Relaxed surfaces of Ni3SnBi2 (P63/mmc)

Miller indices refer to the conventional cell with roughly a = 4.2 Å, c = 15.1 Å. A slab's termination, or an adsorbate's site, needn't be the most stable one. Unless it was free, the lattice is the bulk crystal's, which may come from another functional.

A (0001) slab (4 Bi, 6 Ni and 2 Sn atoms), relaxed in RPBE:
12
Lattice="4.1212 0 0 -2.0606 3.5691 0 0 0 28.2614" pbc="T T F"
Bi 2.061 1.19 7.079
Ni 0 0 8.476
Ni 2.061 1.19 9.796
Sn 0 2.379 9.794
Ni 0 0 11.131
Bi 2.061 1.19 12.541
Bi 0 2.379 15.72
Ni 0 0 17.13
Sn 2.061 1.19 18.468
Ni 0 2.379 18.465
Ni 0 0 19.786
Bi 0 2.379 21.183

A (0001) slab with H added as an adsorbate (12 Bi, 1 H, 18 Ni and 6 Sn atoms), relaxed in RPBE with the first 18 atoms held:
37
Lattice="0 7.1381 0 -6.1818 3.5691 0 0 0 28.2614" pbc="T T F"
Bi -2.061 1.19 5.829
Bi -4.121 4.759 5.829
Bi 0 4.759 5.829
Ni 0 0 7.226
Ni -2.061 3.569 7.226
Ni -4.121 7.138 7.226
Ni -2.061 1.19 8.546
Sn -4.121 2.379 8.544
Sn 0 2.379 8.544
Ni -4.121 4.759 8.546
Ni 0 4.759 8.546
Sn -2.061 5.948 8.544
Ni 0 0 9.881
Ni -2.061 3.569 9.881
Ni -4.121 7.138 9.881
Bi -2.061 1.19 11.291
Bi -4.121 4.759 11.291
Bi 0 4.759 11.291
Bi -4.125 2.385 14.579
Bi 0 2.377 14.579
Bi -2.057 5.954 14.579
Ni 0 0.004 16.012
Ni -2.061 3.572 15.965
Ni -4.12 7.141 15.965
Sn -2.066 1.196 17.242
Sn -4.116 4.765 17.242
Sn 0 4.755 17.235
Ni -4.131 2.388 17.392
Ni 0 2.373 17.393
Ni -2.051 5.957 17.392
Ni -2.06 3.573 18.631
Ni -4.121 7.142 18.631
Ni 0 0.002 18.741
Bi -4.003 2.314 20.067
Bi 0 2.524 20.069
Bi -2.179 5.883 20.067
H 0 0.021 20.254
